Relaxed structures: amorphous SiO2/HfO2 with an oxide layer of 75% Sn and 25% Dy

Each slab has the added oxide between SiO2 below and HfO2 above. Learned potentials melted, quenched and relaxed it. DFT then relaxed only its middle, for up to 12 steps.

A slab (Dy2Hf24O111Si24Sn6), relaxed in r2SCAN:
167
Lattice="10.5 0 0 0 10.5 0 0 0 29" pbc="T T F"
O 8.124 0.929 5.074
O 7.974 6.078 5.218
O 0.269 1.223 5.346
O 9.106 3.44 5.274
O 7.489 8.835 5.291
O 5.513 0.102 5.387
Si 9.298 1.867 5.712
Si 7.098 10.354 5.735
O 2.879 0.58 5.886
O 4.642 2.486 5.979
Si 8.251 4.642 5.996
O 5.643 7.14 6.011
Si 7.268 7.373 5.971
O 6.774 4.021 6.196
O 4.247 4.987 6.233
O 1.047 9.253 6.15
Si 1.318 0.357 6.266
Si 4.408 0.924 6.27
O 2.831 7.26 6.33
Si 5.257 3.793 6.665
Si 4.265 6.544 6.653
Si 1.547 7.996 7.057
O 7.22 0.104 7.347
O 9.171 1.807 7.332
O 0.276 7.023 7.339
O 9.016 5.047 7.385
O 8.074 7.434 7.405
O 1.049 0.831 7.803
O 4.71 0.629 7.86
Si 9.333 6.546 7.959
O 5.75 8.758 8.164
O 5.366 3.629 8.277
O 4.401 6.579 8.275
Si 6.03 10.327 8.401
Si 10.263 1.562 8.484
O 2.059 8.61 8.464
O 2.837 3.448 8.837
O 0.164 3.07 8.92
Si 5.152 7.656 9.174
Si 4.33 3.587 9.511
O 9.42 6.588 9.563
Si 1.478 3.468 9.732
O 2.951 0.153 9.751
O 9.901 0.662 9.788
O 6.304 0.096 9.945
Si 2.66 9.074 9.899
O 6.347 7.006 10.023
O 4.079 8.326 10.173
O 4.426 2.224 10.404
O 1.305 4.861 10.469
O 4.499 4.772 10.599
Si 3.083 1.397 10.726
O 1.746 2.283 10.805
O 9.543 8.799 10.94
Si 9.492 7.184 11.07
O 1.804 8.893 11.246
Si 9.611 10.395 11.191
Si 6.682 10.328 11.495
Si 6.611 7.208 11.605
O 8.161 0.386 11.665
O 0.211 6.587 11.921
O 8.138 6.756 11.889
O 6.508 8.789 11.94
Si 1.353 5.445 11.985
Si 4.309 5.3 12.146
O 2.857 6.039 12.209
O 3.13 0.847 12.261
O 5.519 6.361 12.433
O 0.069 0.254 12.495
O 5.733 0.667 12.479
O 1.023 4.286 13.062
Sn 1.827 9.657 13.08
O 4.355 4.072 13.191
Si 4.377 0.606 13.299
O 3.805 9.697 13.909
O 0.798 8.296 14
O 8.176 0.955 14.295
O 4.396 1.618 14.54
Sn 10.136 0.902 14.595
O 1.546 0.446 14.663
Sn 1.161 4.318 15.04
Sn 4.768 3.65 15.081
O 2.235 5.94 15.248
O 10.407 2.76 15.468
O 6.059 5.1 15.461
O 10.11 5.52 15.566
Hf 0.943 7.359 15.673
O 2.858 3.392 16
Dy 3.639 0.074 16.09
Sn 7.336 0.743 16.09
Dy 7.974 5.885 16.084
O 6.173 2.53 16.173
O 5.886 9.944 16.293
O 9.57 7.886 16.396
O 2.413 8.68 16.356
O 9.449 0.555 16.524
Hf 9.926 2.399 17.523
O 1.235 1.524 17.758
O 4.185 1.751 17.835
O 7.451 7.174 17.825
O 7.844 1.852 17.862
O 7.739 4.515 17.873
O 0.701 4.014 18.033
Hf 6.147 3.123 18.146
O 4.421 4.302 18.095
O 4.158 9.697 18.144
Hf 2.645 3.106 18.163
O 1.302 6.805 18.199
Hf 9.365 8.496 18.221
O 7.702 9.7 18.216
Sn 2.484 8.412 18.323
O 0.692 9.44 18.315
O 4.113 7.226 18.482
Hf 5.927 8.46 18.454
O 9.713 1.68 19.471
Hf 0.59 5.452 19.505
Hf 7.789 5.754 19.529
O 9.505 6.895 19.453
Hf 0.872 0.492 19.597
Hf 4.291 0.63 19.596
Hf 7.896 0.626 19.627
Hf 4.472 5.629 19.616
O 6.069 1.721 19.656
O 2.578 1.777 19.858
O 2.545 4.655 19.919
O 6.106 6.947 19.883
O 6.122 4.398 20.012
O 9.421 4.464 20.107
O 2.554 9.602 20.073
O 5.963 9.695 20.062
O 9.465 9.746 20.108
O 0.777 0.356 21.715
O 4.277 0.363 21.712
O 7.777 0.363 21.714
O 0.781 5.606 21.719
O 4.278 5.614 21.716
O 7.777 5.615 21.719
O 0.779 3.08 21.909
O 4.278 3.088 21.912
O 7.781 3.089 21.907
O 0.778 8.33 21.9
O 4.279 8.337 21.914
O 7.777 8.337 21.912
Hf 2.528 4.202 22.202
Hf 6.029 4.206 22.197
Hf 9.531 4.204 22.201
Hf 2.527 9.45 22.193
Hf 6.027 9.454 22.199
Hf 9.528 9.452 22.195
Hf 0.777 1.613 23.3
Hf 4.277 1.615 23.298
Hf 7.778 1.619 23.296
Hf 0.778 6.867 23.298
Hf 4.277 6.865 23.303
Hf 7.777 6.869 23.303
O 2.526 0.32 23.665
O 6.025 0.325 23.668
O 9.527 0.323 23.667
O 2.526 2.762 23.73
O 6.03 2.766 23.722
O 9.528 2.765 23.727
O 2.53 5.573 23.673
O 6.026 5.575 23.671
O 9.528 5.575 23.672
O 2.523 8.015 23.724
O 6.028 8.017 23.731
O 9.531 8.017 23.723

A slab (Dy2Hf24O111Si24Sn6), relaxed in r2SCAN:
167
Lattice="10.5 0 0 0 10.5 0 0 0 29" pbc="T T F"
O 7.371 4.934 5.133
O 4.651 5.591 5.105
O 2.756 3.813 5.341
O 6.246 7.569 5.32
O 1.428 1.684 5.38
O 9.384 2.866 5.375
O 9.777 0.232 5.645
Si 6.162 5.963 5.622
O 4.251 1.66 5.807
Si 10.389 1.69 5.949
Si 3.29 5.213 5.924
O 2.093 6.323 5.936
O 6.211 10.37 5.946
Si 2.782 2.344 6.029
O 6.855 2.518 5.985
Si 8.045 3.649 5.961
O 8.3 8.687 6.093
O 0.492 8.458 6.283
Si 6.706 8.83 6.266
Si 5.757 1.38 6.42
Si 9.676 9.382 6.528
Si 1.117 7.121 6.975
O 6.214 5.723 7.228
O 8.59 4.231 7.401
O 3.717 4.89 7.454
O 10.267 6.33 7.46
O 10.495 1.789 7.58
O 2.528 2.356 7.648
O 6.161 8.542 7.763
O 5.701 1.542 8.033
O 9.468 9.701 8.099
Si 9.78 4.975 8.227
O 2.06 7.514 8.246
O 0.676 4.146 8.265
Si 5.046 5.304 8.259
Si 1.121 2.605 8.422
O 3.849 9.145 8.944
Si 5.203 8.232 9.033
O 5.556 4.022 9.122
O 4.827 6.647 9.143
Si 5.891 2.442 9.349
Si 2.361 8.612 9.382
O 1.123 9.685 9.53
O 9.187 5.505 9.614
Si 9.981 9.563 9.617
O 7.435 2.226 9.824
O 1.446 2.312 9.974
O 9.645 8.105 10.284
O 9.214 0.258 10.446
O 5.945 8.57 10.448
O 4.883 1.87 10.45
Si 9.614 6.538 10.785
O 2.496 7.862 10.807
Si 8.549 1.703 10.861
O 9.703 2.828 11.019
Si 0.769 2.572 11.432
O 0.48 6.036 11.431
O 3.22 0.062 11.481
Si 4.457 1.068 11.783
O 8.407 6.336 11.853
Si 5.833 8.974 12.002
O 5.694 0.05 12.193
O 0.805 1.148 12.24
O 7.816 1.673 12.323
O 1.396 3.679 12.424
Sn 2.67 8.932 12.414
O 4.565 8.247 12.814
O 7.152 8.445 12.807
O 4.216 2.134 12.933
Sn 1.566 5.596 13.011
Si 7.634 6.879 13.123
O 3.543 5.567 13.269
O 6.366 5.902 13.444
O 1.33 7.71 13.356
Si 7.974 1.859 13.909
Dy 5.092 3.776 13.884
Hf 0.477 0.77 14.086
O 2.41 10.001 14.179
O 9.507 2.042 14.334
O 9.829 9.612 14.283
O 8.611 7.184 14.391
Sn 4.822 6.81 14.473
O 7.353 0.577 14.722
O 7.081 2.997 14.662
O 0.65 5.738 14.925
Sn 10.498 7.729 14.977
O 3.276 7.634 15.333
O 6.167 8.048 15.288
Hf 7.79 9.108 15.271
O 1.48 1.925 15.367
Si 2.764 9.102 15.516
O 4.767 2.398 15.641
O 4.565 5.102 15.616
O 1.304 8.936 16.233
Hf 3.103 1.656 16.359
O 3.744 10.049 16.385
Hf 6.58 1.775 16.482
O 9.375 8.508 16.587
Dy 0.646 4.422 16.93
O 6.945 10.215 16.857
O 2.653 3.192 17.506
Hf 4.174 4.863 17.533
O 9.532 5.533 17.672
O 7.979 2.229 17.82
O 2.202 5.731 17.811
O 5.255 6.461 17.79
O 5.024 1.129 17.931
O 2.07 0.634 17.99
Hf 0.445 9.468 18.064
O 5.623 3.605 18.153
O 9.228 10.466 18.385
Sn 3.864 9.962 18.463
Sn 7.318 9.762 18.701
O 0.222 2.947 18.801
O 2.433 8.649 18.782
O 0.104 7.924 19.144
O 7.72 7.926 19.137
O 5.441 8.981 19.123
Hf 9.147 6.418 19.319
Hf 9.202 1.743 19.376
Hf 1.958 2.091 19.504
Hf 1.992 6.788 19.501
Hf 5.81 6.957 19.542
Hf 5.216 2.315 19.613
O 3.572 3.254 19.91
O 0.428 0.661 20.032
O 7.238 0.781 20.004
O 7.314 5.652 20.033
O 3.872 6.124 20.012
O 3.748 0.696 20.052
O 0.396 5.641 20.098
O 2.069 1.828 21.682
O 5.564 1.826 21.676
O 9.072 1.829 21.674
O 2.07 7.077 21.679
O 5.567 7.077 21.679
O 9.07 7.08 21.676
O 2.067 4.554 21.872
O 5.564 4.556 21.868
O 9.066 4.558 21.869
O 2.07 9.803 21.87
O 5.566 9.806 21.874
O 9.069 9.809 21.87
Hf 0.32 0.425 22.163
Hf 3.817 0.424 22.168
Hf 7.317 0.423 22.161
Hf 0.316 5.674 22.162
Hf 3.816 5.675 22.163
Hf 7.316 5.675 22.162
Hf 2.067 3.09 23.264
Hf 5.565 3.089 23.257
Hf 9.067 3.088 23.257
Hf 2.067 8.339 23.262
Hf 5.567 8.338 23.262
Hf 9.068 8.341 23.259
O 0.317 1.8 23.634
O 3.818 1.801 23.636
O 7.318 1.799 23.627
O 3.817 7.05 23.634
O 7.319 7.05 23.631
O 0.318 7.051 23.63
O 0.315 4.241 23.688
O 3.817 4.242 23.69
O 7.314 4.239 23.683
O 0.318 9.493 23.688
O 3.816 9.491 23.694
O 7.317 9.491 23.687

A slab (Dy2Hf24O111Si24Sn6), relaxed in r2SCAN:
167
Lattice="10.5 0 0 0 10.5 0 0 0 30" pbc="T T F"
O 0.847 8.879 5.458
O 0.932 1.259 5.674
O 0.265 6.257 5.785
O 2.784 7.264 5.8
Si 1.23 7.497 6.228
Si 0.783 10.255 6.309
O 1.045 3.868 6.379
O 8.918 4.305 6.447
O 5.348 8.243 6.41
O 4.71 5.647 6.538
Si 10.377 4.962 6.692
Si 4.135 7.156 6.657
Si 1.398 2.364 6.803
O 9.794 10.191 6.906
O 8.168 1.87 7.029
O 2.973 2.084 7.104
O 4.761 0.127 7.195
O 6.418 3.913 7.225
O 2.071 10.156 7.327
Si 7.937 3.423 7.402
O 7.31 9.97 7.41
Si 5.804 9.42 7.479
Si 8.584 0.428 7.653
Si 3.33 0.616 7.734
Si 5.347 4.935 7.854
O 1.03 7.616 7.858
O 0.608 2.029 8.184
O 3.703 7.353 8.216
O 10.328 5.417 8.254
O 4.253 4.157 8.763
O 5.888 6.121 8.876
O 8.192 3.64 8.976
Si 0.256 6.779 9.023
O 5.713 8.797 8.982
O 9.165 0.664 9.174
O 3.46 0.611 9.341
Si 4.938 7.411 9.273
Si 10.431 1.557 9.594
O 9.637 7.466 10.008
O 1.431 6.324 10.062
O 2.517 2.813 10.212
Si 3.758 3.841 10.258
O 1.03 0.687 10.406
Si 2.545 1.242 10.54
Si 8.688 3.775 10.499
O 9.887 2.691 10.619
O 4.476 7.511 10.75
O 3.322 5.185 10.952
O 9.253 5.182 10.996
O 4.941 3.054 11.089
O 7.433 3.558 11.499
Si 9.554 6.688 11.483
Si 1.867 5.826 11.581
O 2.995 1.064 12.106
Si 6.004 3.482 12.217
O 1.414 4.379 12.247
Si 4.054 7.734 12.219
O 0.47 6.725 12.28
O 8.255 7.183 12.394
O 3.301 9.107 12.406
O 3.053 6.616 12.815
O 5.345 4.731 13.013
O 5.476 7.522 13.059
Si 3.399 10.474 13.217
O 6.304 2.472 13.458
Si 7.146 7.406 13.54
O 4.92 0.18 13.726
Sn 1.077 4.277 14.117
O 7.303 8.841 14.245
Hf 4.649 5.929 14.353
O 6.872 6.225 14.636
O 2.536 10.364 14.629
O 1.718 2.539 14.762
O 9.885 4.837 14.774
O 2.719 5.184 14.899
Si 6.249 2.3 15.032
Sn 5.751 9.649 15.168
O 7.041 0.877 15.377
O 4.204 8.011 15.392
O 4.786 2.358 15.735
O 7.119 3.275 16.049
Hf 2.839 1.708 16.061
O 4.917 5.164 16.229
Dy 8.41 5.214 16.152
O 8.828 7.345 16.412
Sn 2.83 9.151 16.37
O 4.387 10.4 16.667
Sn 8.444 1.376 16.839
O 9.728 2.924 16.862
Sn 3.009 5.124 16.874
O 6.647 9.252 16.922
O 1.625 0.296 17.044
Si 8.161 8.584 17.116
O 9.114 9.945 17.065
O 1.439 6.205 17.21
O 2.767 3.235 17.347
Dy 5.557 3.366 17.862
O 6.922 1.435 18.156
O 2.13 8.596 18.181
O 6.885 5.132 18.403
O 9.495 5.042 18.518
O 4.182 5.292 18.642
O 7.595 7.913 18.563
Hf 5.579 10.336 18.612
O 9.477 1.299 18.747
O 4.399 1.463 18.704
Sn 0.066 3.182 18.736
O 4.753 8.425 18.742
Hf 0.557 10.286 18.778
Hf 0.445 6.565 18.89
O 10.129 8.441 18.963
Hf 5.823 6.704 19.096
O 1.379 1.776 19.315
O 1.354 4.574 19.423
O 7.094 10.128 20.026
Hf 3.161 8.484 20.091
Hf 3.119 1.393 20.23
Hf 8.087 1.431 20.232
O 7.041 3.163 20.166
Hf 8.146 4.89 20.158
O 1.908 6.871 20.235
Hf 3.045 5.072 20.306
Hf 8.524 8.445 20.282
O 1.9 10.073 20.262
O 9.572 3.222 20.594
O 7.048 6.622 20.615
O 4.402 10.219 20.604
O 3.908 3.245 20.677
O 9.603 6.61 20.671
O 4.397 6.717 20.704
O 9.584 10.22 20.723
O 3.166 1.457 22.34
O 8.413 1.455 22.337
O 3.161 4.949 22.342
O 8.411 4.949 22.344
O 3.165 8.448 22.344
O 8.413 8.446 22.342
O 0.439 1.452 22.537
O 5.69 1.45 22.532
O 5.688 4.949 22.54
O 0.436 4.95 22.546
O 0.439 8.448 22.54
O 5.689 8.449 22.537
Hf 4.573 3.199 22.825
Hf 9.824 3.2 22.829
Hf 4.574 6.697 22.826
Hf 9.824 6.699 22.832
Hf 4.577 10.2 22.826
Hf 9.827 10.2 22.824
Hf 1.911 1.451 23.924
Hf 7.161 1.451 23.921
Hf 1.91 4.948 23.929
Hf 7.159 4.948 23.927
Hf 1.91 8.448 23.927
Hf 7.159 8.448 23.925
O 3.202 3.199 24.299
O 8.453 3.199 24.301
O 3.201 6.699 24.297
O 8.451 6.7 24.302
O 3.204 10.202 24.296
O 8.453 10.202 24.291
O 0.761 3.198 24.356
O 6.011 3.198 24.35
O 0.761 6.702 24.36
O 6.011 6.7 24.353
O 0.764 10.201 24.35
O 6.014 10.202 24.35
